Relaxed surfaces of RuIr4 (I4/m)

Miller indices refer to the conventional cell with roughly a = 6.1 Å, c = 3.9 Å. A slab's termination, or an adsorbate's site, needn't be the most stable one. Unless it was free, the lattice is the bulk crystal's, which may come from another functional.

A (301) slab (20 Ir and 5 Ru atoms), relaxed in r2SCAN:
25
Lattice="6.0579 0 0 3.0289 6.4942 0 0 0 22.9807" pbc="T T F"
Ir 3.554 2.259 7.385
Ir 7.837 4.166 7.717
Ru 6.078 6.199 8.037
Ir 1.228 1.692 8.326
Ir 5.43 3.68 8.576
Ir 3.65 5.648 8.966
Ir 4.873 1.11 9.318
Ru 3.025 3.111 9.733
Ir 7.283 5.117 10.091
Ir 2.404 0.551 10.427
Ir 6.652 2.544 10.799
Ir 4.817 4.508 11.145
Ru 0 0 11.49
Ir 4.27 1.986 11.835
Ir 2.435 3.951 12.182
Ir 6.683 5.943 12.554
Ir 1.804 1.378 12.89
Ru 6.062 3.383 13.247
Ir 4.214 5.384 13.663
Ir 5.437 0.846 14.014
Ir 3.656 2.814 14.405
Ir 7.859 4.802 14.655
Ru 3.009 0.295 14.944
Ir 1.25 2.328 15.264
Ir 5.533 4.235 15.596

A (301) slab with H added as an adsorbate (1 H, 20 Ir and 5 Ru atoms), relaxed in r2SCAN with the first 13 atoms held:
26
Lattice="6.0579 0 0 3.0289 6.4942 0 0 0 22.9807" pbc="T T F"
Ir 3.554 2.259 6.135
Ir 7.837 4.166 6.467
Ru 6.078 6.199 6.787
Ir 1.228 1.692 7.076
Ir 5.43 3.68 7.326
Ir 3.65 5.648 7.716
Ir 4.873 1.11 8.068
Ru 3.025 3.111 8.483
Ir 7.283 5.117 8.841
Ir 2.404 0.551 9.177
Ir 6.652 2.544 9.549
Ir 4.817 4.508 9.895
Ru 0 0 10.24
Ir 4.268 1.986 10.583
Ir 2.438 3.952 10.935
Ir 6.684 5.939 11.306
Ir 1.803 1.374 11.654
Ru 6.058 3.377 12.014
Ir 4.222 5.377 12.434
Ir 5.435 0.834 12.75
Ir 3.661 2.804 13.116
Ir 7.862 4.8 13.403
Ru 3.011 0.29 13.701
Ir 1.269 2.313 14.044
Ir 5.541 4.241 14.361
H 6.196 2.883 15.323

A (301) slab with H added as an adsorbate (1 H, 20 Ir and 5 Ru atoms), relaxed in r2SCAN with the first 13 atoms held:
26
Lattice="6.0579 0 0 3.0289 6.4942 0 0 0 22.9807" pbc="T T F"
Ir 3.554 2.259 6.135
Ir 7.837 4.166 6.467
Ru 6.078 6.199 6.787
Ir 1.228 1.692 7.076
Ir 5.43 3.68 7.326
Ir 3.65 5.648 7.716
Ir 4.873 1.11 8.068
Ru 3.025 3.111 8.483
Ir 7.283 5.117 8.841
Ir 2.404 0.551 9.177
Ir 6.652 2.544 9.549
Ir 4.817 4.508 9.895
Ru 0 0 10.24
Ir 4.268 1.987 10.585
Ir 2.436 3.952 10.939
Ir 6.684 5.94 11.299
Ir 1.811 1.38 11.653
Ru 6.05 3.386 12
Ir 4.219 5.381 12.418
Ir 5.443 0.848 12.747
Ir 3.662 2.819 13.135
Ir 7.852 4.81 13.405
Ru 3.019 0.3 13.725
Ir 1.247 2.33 14.053
Ir 5.539 4.227 14.354
H 1.756 0.93 14.925

A (301) slab with H added as an adsorbate (1 H, 20 Ir and 5 Ru atoms), relaxed in r2SCAN with the first 13 atoms held:
26
Lattice="6.0579 0 0 3.0289 6.4942 0 0 0 22.9807" pbc="T T F"
Ir 3.554 2.259 6.135
Ir 7.837 4.166 6.467
Ru 6.078 6.199 6.787
Ir 1.228 1.692 7.076
Ir 5.43 3.68 7.326
Ir 3.65 5.648 7.716
Ir 4.873 1.11 8.068
Ru 3.025 3.111 8.483
Ir 7.283 5.117 8.841
Ir 2.404 0.551 9.177
Ir 6.652 2.544 9.549
Ir 4.817 4.508 9.895
Ru 0 0 10.24
Ir 4.269 1.991 10.588
Ir 2.436 3.953 10.934
Ir 6.687 5.945 11.307
Ir 1.808 1.37 11.644
Ru 6.052 3.39 12.008
Ir 4.222 5.381 12.413
Ir 5.446 0.852 12.751
Ir 3.658 2.811 13.141
Ir 7.861 4.801 13.41
Ru 3.02 0.283 13.696
Ir 1.262 2.329 14.029
Ir 5.519 4.262 14.354
H 6.642 1.749 15.354
